Relaxed point defects in GeZn15Te16 (I-43m)

Each is one defect in a periodic cell, named by the atoms that it adds and removes. Nearby atoms may have rearranged, and its site needn't be the most stable one. Unless it was free, the lattice is the bulk crystal's, which may come from another functional.

One Ge vacancy (Ge3Te64Zn60, charge -2), relaxed in r2SCAN+rVV10:
127
Lattice="-12.2378 -12.2378 0 -12.2378 0 -12.2378 0 -12.2378 -12.2378" pbc="T T T"
Zn -18.357 -18.355 -24.47
Zn -21.481 -21.478 -24.391
Zn -15.228 -15.232 -24.403
Te -23.04 -23.04 -23.041
Te -19.891 -19.892 -22.956
Te -16.818 -16.82 -22.967
Te -13.672 -13.672 -23.043
Zn -21.476 -24.386 -21.481
Zn -24.384 -21.474 -21.481
Zn -12.325 -15.236 -21.485
Zn -15.233 -12.325 -21.483
Te -16.754 -19.961 -19.981
Te -19.976 -16.734 -20.004
Te -19.887 -22.954 -19.892
Te -22.953 -19.887 -19.891
Te -13.759 -16.826 -19.895
Te -16.825 -13.757 -19.895
Te -10.724 -13.753 -19.927
Te -13.754 -10.72 -19.927
Zn -24.461 -18.353 -18.352
Zn -12.252 -18.358 -18.354
Zn -15.25 -15.251 -18.395
Zn -9.217 -15.264 -18.399
Zn -18.362 -12.255 -18.353
Zn -12.241 -12.24 -18.399
Zn -15.266 -9.221 -18.392
Zn -9.225 -9.227 -18.391
Zn -18.355 -24.461 -18.35
Ge -18.369 -18.344 -18.282
Te -13.781 -7.635 -16.853
Te -16.815 -22.955 -16.82
Te -13.761 -19.896 -16.822
Te -22.953 -16.817 -16.82
Te -10.697 -16.842 -16.846
Te -19.898 -13.763 -16.819
Te -7.639 -13.782 -16.848
Te -13.743 -13.745 -16.837
Te -16.848 -10.702 -16.847
Te -10.733 -10.736 -16.839
Te -20.04 -20.049 -16.697
Te -16.667 -16.671 -16.699
Zn -12.223 -9.136 -15.351
Zn -15.259 -18.374 -15.269
Zn -9.239 -18.39 -15.253
Zn -18.37 -15.261 -15.268
Zn -12.247 -15.333 -15.341
Zn -6.101 -15.245 -15.258
Zn -15.336 -12.251 -15.346
Zn -9.146 -12.23 -15.338
Zn -6.099 -9.219 -15.267
Zn -15.242 -6.107 -15.255
Zn -9.213 -6.106 -15.27
Zn -15.225 -24.39 -15.233
Zn -12.331 -21.487 -15.233
Zn -24.385 -15.228 -15.232
Zn -21.489 -12.333 -15.232
Zn -18.382 -9.249 -15.243
Te -10.635 -13.844 -13.862
Te -13.858 -10.614 -13.891
Te -16.824 -19.889 -13.769
Te -19.891 -16.822 -13.77
Te -7.637 -16.846 -13.791
Te -16.848 -7.635 -13.788
Te -13.657 -23.057 -13.66
Te -10.736 -19.926 -13.743
Te -13.74 -16.834 -13.748
Te -23.063 -13.654 -13.656
Te -16.835 -13.738 -13.745
Te -4.555 -13.745 -13.748
Te -19.93 -10.738 -13.74
Te -7.642 -10.741 -13.749
Te -10.74 -7.642 -13.748
Te -13.746 -4.558 -13.749
Zn -15.232 -21.48 -12.343
Zn -18.361 -18.357 -12.259
Zn -15.36 -15.362 -12.269
Zn -21.485 -15.233 -12.344
Zn -9.129 -9.131 -12.275
Zn -12.24 -18.396 -12.232
Zn -9.153 -15.327 -12.246
Zn -18.398 -12.238 -12.23
Ge -12.253 -12.224 -12.167
Zn -6.076 -12.242 -12.231
Zn -15.326 -9.153 -12.248
Zn -12.247 -6.08 -12.23
Te -13.756 -19.927 -10.723
Te -16.856 -16.855 -10.708
Te -10.726 -16.828 -10.729
Te -19.931 -13.753 -10.727
Te -7.649 -13.758 -10.729
Te -16.825 -10.724 -10.727
Te -4.549 -10.722 -10.727
Te -13.761 -7.654 -10.722
Te -7.63 -7.63 -10.715
Te -10.728 -4.552 -10.731
Te -13.925 -13.937 -10.587
Te -10.55 -10.554 -10.581
Zn -9.238 -6.117 -9.251
Zn -15.251 -18.372 -9.239
Zn -9.21 -18.376 -9.218
Zn -6.092 -15.268 -9.218
Zn -18.37 -15.242 -9.246
Zn -18.373 -9.209 -9.214
Zn -6.116 -9.235 -9.245
Zn -15.274 -6.098 -9.212
Zn -12.235 -15.344 -9.141
Zn -9.136 -12.254 -9.145
Zn -15.336 -12.242 -9.148
Zn -12.247 -9.139 -9.144
Te -4.52 -7.731 -7.757
Te -7.742 -4.504 -7.782
Te -10.731 -13.751 -7.652
Te -13.756 -10.727 -7.655
Te -13.777 -16.853 -7.629
Te -16.854 -13.775 -7.628
Te -7.629 -10.71 -7.631
Te -10.706 -7.627 -7.629
Zn -9.201 -15.276 -6.115
Zn -15.228 -15.229 -6.123
Zn -12.243 -12.238 -6.077
Zn -9.254 -9.257 -6.124
Zn -15.279 -9.198 -6.115
Ge -6.135 -6.112 -6.058
Te -13.743 -13.746 -4.554
Te -10.737 -10.736 -4.552
Te -7.802 -7.818 -4.47
Te -4.433 -4.439 -4.47
